Relaxed structures from a DFT study of an adlayer of NH on Mo/Si-terminated tetragonal MoSi2(110)

They can include metastable forms and reference structures, such as a clean host or a free molecule. Learned potentials proposed many of the starting structures, and made any amorphous part.

A slab (H10Mo28N10Si56), relaxed in rev-vdW-DF2 with the first 42 atoms held:
104
Lattice="12.0174 0 0 -6.0044 10.4182 0 0 0 22.5" pbc="T T F"
Si 10.746 0.245 6
Mo 8.155 0.744 6
Si 5.564 1.243 6
Si 3.021 1.733 6
Mo 0.43 2.232 6
Si 9.857 2.732 6
Si 7.314 3.222 6
Mo 4.723 3.721 6
Si 2.132 4.22 6
Si -0.411 4.71 6
Mo -3.002 5.209 6
Si 6.424 5.708 6
Si 3.881 6.198 6
Mo 1.29 6.697 6
Si -1.301 7.197 6
Si -3.844 7.686 6
Mo 5.583 8.186 6
Si 2.992 8.685 6
Si 0.449 9.175 6
Mo -2.142 9.674 6
Si -4.733 10.173 6
Mo 0 0 8.274
Si 9.426 0.499 8.274
Si 6.884 0.989 8.274
Mo 4.293 1.488 8.274
Si 1.702 1.988 8.274
Si -0.841 2.477 8.274
Mo 8.585 2.977 8.274
Si 5.994 3.476 8.274
Si 3.451 3.966 8.274
Mo 0.86 4.465 8.274
Si -1.731 4.964 8.274
Si 7.744 5.454 8.274
Mo 5.153 5.953 8.274
Si 2.562 6.452 8.274
Si 0.019 6.942 8.274
Mo -2.572 7.441 8.274
Si 6.854 7.941 8.274
Si 4.312 8.431 8.274
Mo 1.721 8.93 8.274
Si -0.871 9.429 8.274
Si -3.413 9.919 8.274
Si 10.761 0.222 10.502
Mo 8.158 0.731 10.475
Si 5.543 1.242 10.512
Si 3.047 1.755 10.532
Mo 0.433 2.252 10.548
Si 9.844 2.703 10.5
Si 7.328 3.187 10.49
Si 0.473 9.185 10.497
Mo -2.147 9.681 10.543
Si -4.739 10.199 10.51
Mo 4.737 3.729 10.557
Si 2.123 4.26 10.622
Si -0.426 4.737 10.571
Mo 9.005 5.203 10.616
Si 6.427 5.717 10.555
Mo 1.259 6.703 10.551
Si -1.29 7.197 10.582
Si -3.841 7.676 10.565
Mo 5.591 8.172 10.562
Si 3.002 8.646 10.576
Si 3.857 6.2 10.678
Mo 0.015 0.05 12.686
Si 9.52 0.477 12.713
Si 6.821 0.967 12.709
Mo 4.304 1.505 12.731
Si -0.909 2.471 12.747
Mo 8.572 2.822 12.662
Si 6.09 3.415 12.702
Mo -2.546 7.564 12.705
Si 6.938 8.235 12.71
Mo 1.744 9.041 12.666
Si -0.793 9.412 12.729
Si 1.803 2.023 12.779
Mo 0.777 4.354 12.752
Si -1.809 4.766 12.828
Si 7.726 5.28 12.826
Mo 5.217 5.841 12.764
Si 0.187 7.116 12.831
Si -3.445 10.005 12.779
Si 4.36 8.57 12.944
Si 3.42 3.972 12.989
Si 2.729 6.524 13.561
N -0.901 6.022 13.728
N 7.233 6.798 13.713
N 8.19 0.739 13.945
N 0.434 2.238 13.997
N 4.878 3.567 14.034
N 8.851 4.586 14.039
N -2.119 9.636 13.995
N 2.397 4.897 14.197
N 4.242 7.235 14.198
N 1.379 7.447 14.199
H 7.237 6.834 14.735
H -0.905 6.028 14.751
H 8.207 0.734 14.968
H 0.419 2.22 15.019
H -2.114 9.652 15.016
H 4.977 3.518 15.051
H 8.839 4.559 15.059
H 2.162 4.652 15.167
H 4.615 7.282 15.152
H 1.169 7.662 15.176

A slab (H10Mo28N10Si56), relaxed in rev-vdW-DF2 with the first 42 atoms held:
104
Lattice="12.0174 0 0 -6.0044 10.4182 0 0 0 22.5" pbc="T T F"
Si 10.746 0.245 6
Mo 8.155 0.744 6
Si 5.564 1.243 6
Si 3.021 1.733 6
Mo 0.43 2.232 6
Si 9.857 2.732 6
Si 7.314 3.222 6
Mo 4.723 3.721 6
Si 2.132 4.22 6
Si -0.411 4.71 6
Mo -3.002 5.209 6
Si 6.424 5.708 6
Si 3.881 6.198 6
Mo 1.29 6.697 6
Si -1.301 7.197 6
Si -3.844 7.686 6
Mo 5.583 8.186 6
Si 2.992 8.685 6
Si 0.449 9.175 6
Mo -2.142 9.674 6
Si -4.733 10.173 6
Mo 0 0 8.274
Si 9.426 0.499 8.274
Si 6.884 0.989 8.274
Mo 4.293 1.488 8.274
Si 1.702 1.988 8.274
Si -0.841 2.477 8.274
Mo 8.585 2.977 8.274
Si 5.994 3.476 8.274
Si 3.451 3.966 8.274
Mo 0.86 4.465 8.274
Si -1.731 4.964 8.274
Si 7.744 5.454 8.274
Mo 5.153 5.953 8.274
Si 2.562 6.452 8.274
Si 0.019 6.942 8.274
Mo -2.572 7.441 8.274
Si 6.854 7.941 8.274
Si 4.312 8.431 8.274
Mo 1.721 8.93 8.274
Si -0.871 9.429 8.274
Si -3.413 9.919 8.274
Si 10.769 0.221 10.499
Mo 8.151 0.719 10.471
Si 5.547 1.221 10.505
Si 3.044 1.746 10.513
Mo 0.436 2.288 10.488
Si 9.84 2.702 10.483
Si 7.322 3.179 10.479
Mo 4.74 3.708 10.543
Mo -2.143 9.675 10.52
Si -4.713 10.212 10.533
Si 2.126 4.256 10.612
Si -0.438 4.752 10.553
Mo 9 5.214 10.618
Si 6.42 5.721 10.57
Mo 1.256 6.701 10.555
Si -1.292 7.211 10.583
Si -3.85 7.698 10.597
Mo 5.607 8.179 10.619
Si 3.016 8.645 10.582
Si 0.47 9.178 10.552
Si 3.858 6.191 10.684
Mo 0.043 0.171 12.642
Mo 8.558 2.804 12.636
Si 9.519 0.434 12.686
Si 6.803 0.936 12.713
Mo 4.299 1.495 12.707
Si 1.81 2 12.732
Si -0.922 2.455 12.681
Si 6.083 3.378 12.685
Mo 0.756 4.329 12.725
Mo -2.535 7.537 12.726
Mo 1.805 9.012 12.694
Si -1.824 4.73 12.814
Si 7.711 5.224 12.818
Mo 5.156 5.764 12.778
Si 0.112 7.156 12.83
Si -0.861 9.46 12.812
Si -3.361 9.97 12.824
Si 6.911 8.245 12.852
Si 3.364 3.951 13.002
Si 4.322 8.383 13.192
Si 2.57 6.389 13.594
N -0.902 5.96 13.705
N 7.267 6.712 13.704
N 8.162 0.762 13.929
N 0.446 2.233 13.941
N 4.872 3.614 14.011
N 8.854 4.535 14.03
N 5.777 8.964 14.084
N 1.287 7.429 14.203
N 2.288 4.771 14.254
N 4.085 6.945 14.307
H -0.911 5.972 14.728
H 7.285 6.705 14.727
H 8.159 0.775 14.952
H 0.429 2.212 14.964
H 4.981 3.565 15.028
H 8.844 4.506 15.05
H 5.89 9.042 15.097
H 2.057 4.5 15.217
H 1.058 7.65 15.175
H 4.402 6.828 15.276

A slab (H10Mo28N10Si56), relaxed in rev-vdW-DF2 with the first 42 atoms held:
104
Lattice="12.0174 0 0 -6.0044 10.4182 0 0 0 22.5" pbc="T T F"
Si 10.746 0.245 6
Mo 8.155 0.744 6
Si 5.564 1.243 6
Si 3.021 1.733 6
Mo 0.43 2.232 6
Si 9.857 2.732 6
Si 7.314 3.222 6
Mo 4.723 3.721 6
Si 2.132 4.22 6
Si -0.411 4.71 6
Mo -3.002 5.209 6
Si 6.424 5.708 6
Si 3.881 6.198 6
Mo 1.29 6.697 6
Si -1.301 7.197 6
Si -3.844 7.686 6
Mo 5.583 8.186 6
Si 2.992 8.685 6
Si 0.449 9.175 6
Mo -2.142 9.674 6
Si -4.733 10.173 6
Mo 0 0 8.274
Si 9.426 0.499 8.274
Si 6.884 0.989 8.274
Mo 4.293 1.488 8.274
Si 1.702 1.988 8.274
Si -0.841 2.477 8.274
Mo 8.585 2.977 8.274
Si 5.994 3.476 8.274
Si 3.451 3.966 8.274
Mo 0.86 4.465 8.274
Si -1.731 4.964 8.274
Si 7.744 5.454 8.274
Mo 5.153 5.953 8.274
Si 2.562 6.452 8.274
Si 0.019 6.942 8.274
Mo -2.572 7.441 8.274
Si 6.854 7.941 8.274
Si 4.312 8.431 8.274
Mo 1.721 8.93 8.274
Si -0.871 9.429 8.274
Si -3.413 9.919 8.274
Si 10.744 0.238 10.528
Mo 8.169 0.754 10.519
Si 5.573 1.24 10.505
Mo 0.418 2.276 10.527
Si 9.833 2.758 10.495
Si 7.309 3.217 10.541
Mo 4.77 3.704 10.476
Si -0.384 4.721 10.543
Mo -2.99 5.214 10.538
Si 6.417 5.721 10.5
Mo 1.264 6.703 10.549
Si -1.31 7.197 10.541
Si -3.862 7.689 10.542
Si 0.475 9.184 10.502
Mo -2.156 9.677 10.51
Si -4.755 10.218 10.507
Si 3.03 1.782 10.622
Si 3.869 6.174 10.608
Mo 5.573 8.199 10.569
Si 2.986 8.638 10.629
Si 2.186 4.229 10.691
Mo 0.005 0.074 12.688
Si 9.445 0.451 12.749
Mo 4.304 1.284 12.716
Si -1.017 2.439 12.677
Mo 8.552 2.979 12.7
Si 7.624 5.409 12.695
Mo 5.168 5.832 12.712
Mo -2.62 7.431 12.707
Mo 1.652 9.016 12.724
Si -0.835 9.37 12.681
Si -3.541 9.83 12.692
Si 6.78 0.999 12.751
Si 5.886 3.389 12.82
Si -1.671 4.953 12.799
Si -0.053 6.962 12.83
Mo 0.914 4.348 12.861
Si 6.793 7.856 12.861
Si 1.758 1.857 12.967
Si 4.202 8.375 13.045
Si 2.181 6.247 13.835
N 0.237 2.333 13.949
Si 3.149 3.741 13.94
N -2.183 9.623 13.918
N 8.133 0.861 13.977
N 8.954 5.249 13.967
N 5.698 8.769 14.031
N 3.801 6.887 14.079
N 4.853 4.212 14.162
N 1.026 7.469 14.268
N 2.991 2.072 14.375
N 2.07 4.81 14.888
H -2.17 9.673 14.939
H 8.121 0.849 15.001
H 0.131 2.429 14.964
H 8.925 5.244 14.99
H 4.167 6.817 15.04
H 5.185 4.417 15.113
H 5.763 8.803 15.052
H 0.696 7.736 15.198
H 3.038 1.619 15.293
H 1.645 4.7 15.813

A slab (H14Mo28N14Si56), relaxed in rev-vdW-DF2 with the first 42 atoms held:
112
Lattice="12.0174 0 0 -6.0044 10.4182 0 0 0 22.5" pbc="T T F"
Si 10.746 0.245 6
Mo 8.155 0.744 6
Si 5.564 1.243 6
Si 3.021 1.733 6
Mo 0.43 2.232 6
Si 9.857 2.732 6
Si 7.314 3.222 6
Mo 4.723 3.721 6
Si 2.132 4.22 6
Si -0.411 4.71 6
Mo -3.002 5.209 6
Si 6.424 5.708 6
Si 3.881 6.198 6
Mo 1.29 6.697 6
Si -1.301 7.197 6
Si -3.844 7.686 6
Mo 5.583 8.186 6
Si 2.992 8.685 6
Si 0.449 9.175 6
Mo -2.142 9.674 6
Si -4.733 10.173 6
Mo 0 0 8.274
Si 9.426 0.499 8.274
Si 6.884 0.989 8.274
Mo 4.293 1.488 8.274
Si 1.702 1.988 8.274
Si -0.841 2.477 8.274
Mo 8.585 2.977 8.274
Si 5.994 3.476 8.274
Si 3.451 3.966 8.274
Mo 0.86 4.465 8.274
Si -1.731 4.964 8.274
Si 7.744 5.454 8.274
Mo 5.153 5.953 8.274
Si 2.562 6.452 8.274
Si 0.019 6.942 8.274
Mo -2.572 7.441 8.274
Si 6.854 7.941 8.274
Si 4.312 8.431 8.274
Mo 1.721 8.93 8.274
Si -0.871 9.429 8.274
Si -3.413 9.919 8.274
Mo 8.178 0.753 10.438
Si 10.783 0.195 10.502
Mo 0.407 2.279 10.514
Si 9.846 2.725 10.466
Si 7.345 3.211 10.519
Mo 4.708 3.722 10.514
Si 2.064 4.283 10.5
Mo -2.982 5.193 10.476
Mo 1.273 6.729 10.513
Si -1.268 7.163 10.496
Si 0.486 9.232 10.517
Si 5.594 1.255 10.589
Si 2.981 1.739 10.574
Si -0.447 4.731 10.616
Si -3.847 7.663 10.594
Mo 5.617 8.17 10.591
Si 3.014 8.676 10.618
Mo -2.144 9.675 10.553
Si -4.702 10.198 10.572
Si 6.463 5.703 10.682
Si 3.855 6.226 10.677
Si 9.497 0.502 12.611
Si 6.106 3.456 12.647
Si 3.251 4.001 12.574
Mo -2.442 7.549 12.639
Mo 0.065 0.08 12.699
Mo 4.327 1.683 12.746
Si -1.011 2.483 12.65
Mo 8.586 2.846 12.671
Si 0.07 7.137 12.74
Mo 1.708 9.132 12.719
Si -2.244 4.924 12.833
Si -0.858 9.57 12.754
Mo 0.883 4.44 12.892
Mo 5.146 5.724 12.907
Si 1.682 2.07 12.992
Si 6.584 8.015 12.984
Si 3.982 8.155 13.18
Si -3.408 10.118 13.188
Si 6.75 1.02 13.31
N -0.959 5.832 13.633
N 4.494 3.684 13.821
N 8.395 0.776 14.034
N 0.163 2.454 13.975
N -4.127 7.263 14.012
N -2.107 9.144 14.026
Si 7.256 5.61 14.084
N 5.393 8.887 14.062
N 2.707 1.21 14.191
N 8.634 4.539 14.234
Si 2.025 6.196 14.217
N 3.667 6.729 14.254
N 1.011 7.625 14.271
N 5.572 1.102 14.564
H -0.922 5.88 14.659
H 4.282 3.678 14.826
H -3.948 7.742 14.906
H 8.586 0.738 15.04
H 0.072 2.567 14.988
N 1.548 4.794 15.02
H -1.916 9.145 15.032
H 4.292 6.573 15.076
H 0.544 7.977 15.112
H 5.431 8.919 15.085
H 3.037 1.356 15.152
H 5.637 1.91 15.199
H 9.018 4.368 15.169
N 5.981 5.742 15.186
H 5.655 4.86 15.597
H 0.78 4.79 15.699

A slab (H14Mo28N14Si56), relaxed in rev-vdW-DF2 with the first 42 atoms held:
112
Lattice="12.0174 0 0 -6.0044 10.4182 0 0 0 22.5" pbc="T T F"
Si 10.746 0.245 6
Mo 8.155 0.744 6
Si 5.564 1.243 6
Si 3.021 1.733 6
Mo 0.43 2.232 6
Si 9.857 2.732 6
Si 7.314 3.222 6
Mo 4.723 3.721 6
Si 2.132 4.22 6
Si -0.411 4.71 6
Mo -3.002 5.209 6
Si 6.424 5.708 6
Si 3.881 6.198 6
Mo 1.29 6.697 6
Si -1.301 7.197 6
Si -3.844 7.686 6
Mo 5.583 8.186 6
Si 2.992 8.685 6
Si 0.449 9.175 6
Mo -2.142 9.674 6
Si -4.733 10.173 6
Mo 0 0 8.274
Si 9.426 0.499 8.274
Si 6.884 0.989 8.274
Mo 4.293 1.488 8.274
Si 1.702 1.988 8.274
Si -0.841 2.477 8.274
Mo 8.585 2.977 8.274
Si 5.994 3.476 8.274
Si 3.451 3.966 8.274
Mo 0.86 4.465 8.274
Si -1.731 4.964 8.274
Si 7.744 5.454 8.274
Mo 5.153 5.953 8.274
Si 2.562 6.452 8.274
Si 0.019 6.942 8.274
Mo -2.572 7.441 8.274
Si 6.854 7.941 8.274
Si 4.312 8.431 8.274
Mo 1.721 8.93 8.274
Si -0.871 9.429 8.274
Si -3.413 9.919 8.274
Mo 8.194 0.721 10.448
Si 9.842 2.729 10.435
Si 10.735 0.225 10.536
Mo 0.42 2.255 10.521
Si 7.313 3.152 10.462
Mo 4.73 3.702 10.52
Mo 8.997 5.222 10.549
Si 6.424 5.717 10.533
Mo 1.253 6.709 10.526
Si 0.464 9.227 10.525
Mo -2.119 9.669 10.512
Si 5.598 1.221 10.625
Si 3.037 1.716 10.643
Si 2.109 4.234 10.607
Si -0.426 4.746 10.553
Si 3.839 6.169 10.619
Si -1.289 7.195 10.555
Si -3.829 7.705 10.575
Mo 5.597 8.184 10.626
Si 2.998 8.671 10.554
Si -4.693 10.219 10.612
Si -0.973 2.486 12.617
Mo 8.585 2.948 12.586
Si 6.087 3.392 12.631
Mo -0.008 0.175 12.726
Si 9.311 0.662 12.741
Mo 5.149 5.774 12.712
Mo -2.535 7.458 12.702
Mo 1.741 8.962 12.679
Si -0.919 9.43 12.745
Mo 0.776 4.331 12.752
Si -1.85 4.781 12.773
Si 7.683 5.287 12.754
Si 0.14 7.123 12.802
Si 4.187 8.17 12.762
Si 7.055 8.266 12.762
Mo 4.418 1.622 12.87
Si 3.331 4.055 12.937
Si 1.752 1.987 12.978
N 7.087 6.719 13.648
Si 6.746 0.693 13.66
N -0.832 5.905 13.689
Si 2.614 6.477 13.69
N 4.012 9.717 13.669
Si -3.435 10.019 13.665
N 4.842 3.761 13.949
N 0.178 2.284 13.983
N 8.81 4.66 14.011
N 8.304 1.401 14.135
N 4.187 7.065 14.248
N -2.058 9.035 14.175
N 2.746 1.233 14.31
N 2.298 4.853 14.285
N 1.283 7.458 14.257
N -4.974 9.356 14.257
H -0.871 5.946 14.711
H 7.19 6.725 14.666
H 3.939 9.703 14.69
N 5.495 0.994 14.784
H 0.052 2.282 15
H 4.916 3.743 14.972
H 8.745 4.562 15.026
H 8.577 1.611 15.099
H -1.668 9.025 15.122
H 3.079 1.484 15.248
H 4.61 7.151 15.179
H 0.991 7.704 15.205
H 6.66 9.239 15.201
H 2.126 4.551 15.251
H 5.642 1.817 15.385

A slab (H14Mo28N14Si56), relaxed in rev-vdW-DF2 with the first 42 atoms held:
112
Lattice="12.0174 0 0 -6.0044 10.4182 0 0 0 22.5" pbc="T T F"
Si 10.746 0.245 6
Mo 8.155 0.744 6
Si 5.564 1.243 6
Si 3.021 1.733 6
Mo 0.43 2.232 6
Si 9.857 2.732 6
Si 7.314 3.222 6
Mo 4.723 3.721 6
Si 2.132 4.22 6
Si -0.411 4.71 6
Mo -3.002 5.209 6
Si 6.424 5.708 6
Si 3.881 6.198 6
Mo 1.29 6.697 6
Si -1.301 7.197 6
Si -3.844 7.686 6
Mo 5.583 8.186 6
Si 2.992 8.685 6
Si 0.449 9.175 6
Mo -2.142 9.674 6
Si -4.733 10.173 6
Mo 0 0 8.274
Si 9.426 0.499 8.274
Si 6.884 0.989 8.274
Mo 4.293 1.488 8.274
Si 1.702 1.988 8.274
Si -0.841 2.477 8.274
Mo 8.585 2.977 8.274
Si 5.994 3.476 8.274
Si 3.451 3.966 8.274
Mo 0.86 4.465 8.274
Si -1.731 4.964 8.274
Si 7.744 5.454 8.274
Mo 5.153 5.953 8.274
Si 2.562 6.452 8.274
Si 0.019 6.942 8.274
Mo -2.572 7.441 8.274
Si 6.854 7.941 8.274
Si 4.312 8.431 8.274
Mo 1.721 8.93 8.274
Si -0.871 9.429 8.274
Si -3.413 9.919 8.274
Mo 8.178 0.753 10.438
Si 10.783 0.196 10.502
Mo 0.407 2.279 10.514
Si 9.846 2.726 10.466
Si 7.345 3.211 10.519
Mo 4.708 3.722 10.514
Si 2.064 4.283 10.501
Mo -2.982 5.193 10.476
Mo 1.273 6.729 10.513
Si -1.268 7.163 10.496
Si 0.485 9.232 10.517
Si 5.594 1.255 10.589
Si 2.981 1.739 10.575
Si -0.447 4.731 10.616
Si -3.847 7.662 10.594
Mo 5.617 8.17 10.591
Si 3.013 8.676 10.618
Mo -2.144 9.675 10.553
Si -4.702 10.198 10.572
Si 6.463 5.703 10.682
Si 3.855 6.226 10.677
Si 9.497 0.502 12.612
Si 6.106 3.456 12.647
Si 3.252 4.001 12.574
Mo -2.442 7.55 12.639
Mo 0.064 0.081 12.699
Mo 4.327 1.683 12.746
Si -1.011 2.482 12.651
Mo 8.586 2.846 12.671
Si 0.07 7.138 12.74
Mo 1.708 9.133 12.718
Si -2.244 4.925 12.833
Si -0.858 9.57 12.754
Mo 0.884 4.44 12.892
Mo 5.146 5.724 12.908
Si 1.681 2.07 12.992
Si 6.586 8.016 12.983
Si 3.982 8.156 13.179
Si -3.408 10.118 13.189
Si 6.75 1.021 13.31
N -0.958 5.832 13.633
N 4.495 3.683 13.822
N 8.395 0.776 14.034
N 0.163 2.455 13.975
N -4.127 7.264 14.013
N -2.106 9.145 14.026
Si 7.255 5.611 14.084
N 5.394 8.888 14.061
N 2.707 1.211 14.192
N 8.633 4.539 14.234
Si 2.026 6.196 14.216
N 3.668 6.73 14.254
N 1.011 7.626 14.271
N 5.572 1.102 14.564
H -0.922 5.881 14.659
H 4.284 3.677 14.827
H -3.951 7.741 14.909
H 8.586 0.738 15.04
H 0.073 2.568 14.988
N 1.551 4.794 15.02
H -1.916 9.145 15.032
H 4.293 6.574 15.076
H 0.544 7.977 15.112
H 5.43 8.919 15.084
H 3.039 1.358 15.152
H 5.635 1.911 15.2
H 9.017 4.369 15.169
N 5.981 5.743 15.187
H 5.653 4.862 15.597
H 0.784 4.789 15.7

A slab (H14Mo28N14Si56), relaxed in rev-vdW-DF2 with the first 42 atoms held:
112
Lattice="12.0174 0 0 -6.0044 10.4182 0 0 0 22.5" pbc="T T F"
Si 10.746 0.245 6
Mo 8.155 0.744 6
Si 5.564 1.243 6
Si 3.021 1.733 6
Mo 0.43 2.232 6
Si 9.857 2.732 6
Si 7.314 3.222 6
Mo 4.723 3.721 6
Si 2.132 4.22 6
Si -0.411 4.71 6
Mo -3.002 5.209 6
Si 6.424 5.708 6
Si 3.881 6.198 6
Mo 1.29 6.697 6
Si -1.301 7.197 6
Si -3.844 7.686 6
Mo 5.583 8.186 6
Si 2.992 8.685 6
Si 0.449 9.175 6
Mo -2.142 9.674 6
Si -4.733 10.173 6
Mo 0 0 8.274
Si 9.426 0.499 8.274
Si 6.884 0.989 8.274
Mo 4.293 1.488 8.274
Si 1.702 1.988 8.274
Si -0.841 2.477 8.274
Mo 8.585 2.977 8.274
Si 5.994 3.476 8.274
Si 3.451 3.966 8.274
Mo 0.86 4.465 8.274
Si -1.731 4.964 8.274
Si 7.744 5.454 8.274
Mo 5.153 5.953 8.274
Si 2.562 6.452 8.274
Si 0.019 6.942 8.274
Mo -2.572 7.441 8.274
Si 6.854 7.941 8.274
Si 4.312 8.431 8.274
Mo 1.721 8.93 8.274
Si -0.871 9.429 8.274
Si -3.413 9.919 8.274
Mo 8.176 0.753 10.439
Si 10.785 0.194 10.507
Mo 0.406 2.28 10.514
Si 9.844 2.723 10.465
Si 7.341 3.212 10.518
Mo 4.71 3.72 10.516
Si 2.068 4.282 10.509
Mo -2.982 5.193 10.479
Mo 1.272 6.729 10.508
Si -1.266 7.16 10.495
Si 0.489 9.232 10.518
Mo -2.144 9.671 10.547
Si 5.592 1.248 10.589
Si 2.981 1.735 10.57
Si -0.444 4.729 10.603
Si -3.849 7.664 10.586
Mo 5.622 8.171 10.579
Si 3.017 8.677 10.624
Si -4.701 10.199 10.578
Si 6.459 5.703 10.678
Si 3.853 6.23 10.678
Si 9.495 0.498 12.614
Si -1.014 2.497 12.646
Si 6.093 3.461 12.648
Si 3.246 3.988 12.594
Mo -2.442 7.567 12.63
Mo 0.068 0.086 12.711
Mo 4.31 1.67 12.743
Mo 8.58 2.848 12.67
Si 0.069 7.128 12.734
Mo 1.707 9.13 12.725
Si -0.853 9.571 12.75
Si -2.249 4.931 12.833
Mo 0.873 4.438 12.888
Mo 5.129 5.738 12.911
Si 1.685 2.07 13.009
Si 6.553 8.017 12.981
Si 3.96 8.135 13.225
Si 6.756 1.049 13.312
Si -3.413 10.14 13.252
N -0.969 5.847 13.619
N 4.545 3.682 13.803
N 8.398 0.785 14.037
N 0.149 2.435 13.978
N -4.136 7.273 13.988
Si 7.251 5.615 14.077
N 5.379 8.894 14.076
N -2.098 9.147 14.054
N 2.719 1.243 14.238
N 8.63 4.546 14.229
Si 2.005 6.185 14.238
N 3.651 6.71 14.306
N 1.004 7.622 14.263
N 5.598 1.304 14.566
H -0.832 5.796 14.64
H 4.543 3.515 14.815
H -3.984 7.743 14.893
H 8.596 0.78 15.043
H 0.018 2.606 14.98
H 5.336 0.479 15.117
N 1.278 4.906 15.073
H 4.291 6.543 15.114
H 0.511 7.917 15.112
H 5.434 8.92 15.099
H -1.98 8.956 15.054
H 3.075 1.442 15.18
H 9.016 4.38 15.163
N 5.989 5.755 15.191
H 1.867 4.194 15.514
H 5.679 4.872 15.612

A slab (H17Mo28N17Si56), relaxed in rev-vdW-DF2 with the first 42 atoms held:
118
Lattice="12.0174 0 0 -6.0044 10.4182 0 0 0 22.5" pbc="T T F"
Si 10.746 0.245 6
Mo 8.155 0.744 6
Si 5.564 1.243 6
Si 3.021 1.733 6
Mo 0.43 2.232 6
Si 9.857 2.732 6
Si 7.314 3.222 6
Mo 4.723 3.721 6
Si 2.132 4.22 6
Si -0.411 4.71 6
Mo -3.002 5.209 6
Si 6.424 5.708 6
Si 3.881 6.198 6
Mo 1.29 6.697 6
Si -1.301 7.197 6
Si -3.844 7.686 6
Mo 5.583 8.186 6
Si 2.992 8.685 6
Si 0.449 9.175 6
Mo -2.142 9.674 6
Si -4.733 10.173 6
Mo 0 0 8.274
Si 9.426 0.499 8.274
Si 6.884 0.989 8.274
Mo 4.293 1.488 8.274
Si 1.702 1.988 8.274
Si -0.841 2.477 8.274
Mo 8.585 2.977 8.274
Si 5.994 3.476 8.274
Si 3.451 3.966 8.274
Mo 0.86 4.465 8.274
Si -1.731 4.964 8.274
Si 7.744 5.454 8.274
Mo 5.153 5.953 8.274
Si 2.562 6.452 8.274
Si 0.019 6.942 8.274
Mo -2.572 7.441 8.274
Si 6.854 7.941 8.274
Si 4.312 8.431 8.274
Mo 1.721 8.93 8.274
Si -0.871 9.429 8.274
Si -3.413 9.919 8.274
Si 2.085 4.303 10.446
Mo 8.172 0.741 10.49
Si 2.992 1.76 10.523
Mo 0.469 2.257 10.481
Mo 4.709 3.723 10.495
Mo -2.972 5.175 10.456
Mo 1.267 6.732 10.463
Si -1.269 7.178 10.504
Si 0.448 9.237 10.479
Mo -2.168 9.682 10.519
Si 10.724 0.274 10.582
Si 9.885 2.694 10.578
Si 7.327 3.192 10.63
Si -0.443 4.696 10.6
Si 6.481 5.657 10.637
Si 3.868 6.2 10.64
Si -3.848 7.632 10.559
Mo 5.558 8.163 10.64
Si 2.985 8.655 10.628
Si -4.735 10.173 10.557
Si 5.597 1.287 10.652
Si 3.273 4.069 12.488
Si 0.101 7.113 12.699
Mo -2.5 7.517 12.686
Mo 1.578 9.017 12.684
Si -0.818 9.621 12.65
Mo 6.022 10.375 12.679
Mo 4.231 1.652 12.79
Si 1.468 2.218 12.772
Mo 8.623 2.971 12.811
Mo 0.969 4.59 12.81
Si -2.166 4.981 12.798
Si -3.354 9.823 12.752
Si 6.07 3.417 12.873
Mo 5.322 5.702 12.897
Si 7.05 7.678 12.917
Si 4.534 8.207 12.991
Si -1.114 2.157 13.111
Si 8.764 0.646 13.278
N -0.879 5.862 13.617
N 3.651 9.588 13.596
N 2.14 0.859 13.694
N 4.368 3.795 13.822
N -2.018 9.186 13.918
N 0.223 2.928 13.957
N 3.843 6.901 14.034
N 6.014 8.688 13.973
Si 2.217 6.288 14.051
Si 6.121 1.216 14.239
N 6.975 2.724 14.297
N 8.78 4.572 14.256
Si 7.389 5.634 14.265
N -3.808 7.157 14.348
N 1.097 7.597 14.255
N 7.394 0.046 14.36
N 9.67 1.773 14.376
H -0.845 5.912 14.642
H 3.735 9.524 14.623
H 2.365 0.905 14.697
H 4 3.897 14.778
N 1.83 4.899 14.94
H 4.387 6.779 14.92
H -1.955 9.432 14.911
H 0.368 2.981 14.968
H 6.104 8.666 14.993
N 4.647 1.139 15.065
H 9.281 4.378 15.133
H 0.656 7.924 15.12
H 7.267 3.196 15.157
N 5.987 5.743 15.206
H -3.743 7.757 15.175
H 1.622 10.067 15.278
H 9.521 2.063 15.352
H 4.434 1.992 15.596
H 5.588 4.881 15.587
H 1.087 4.983 15.645
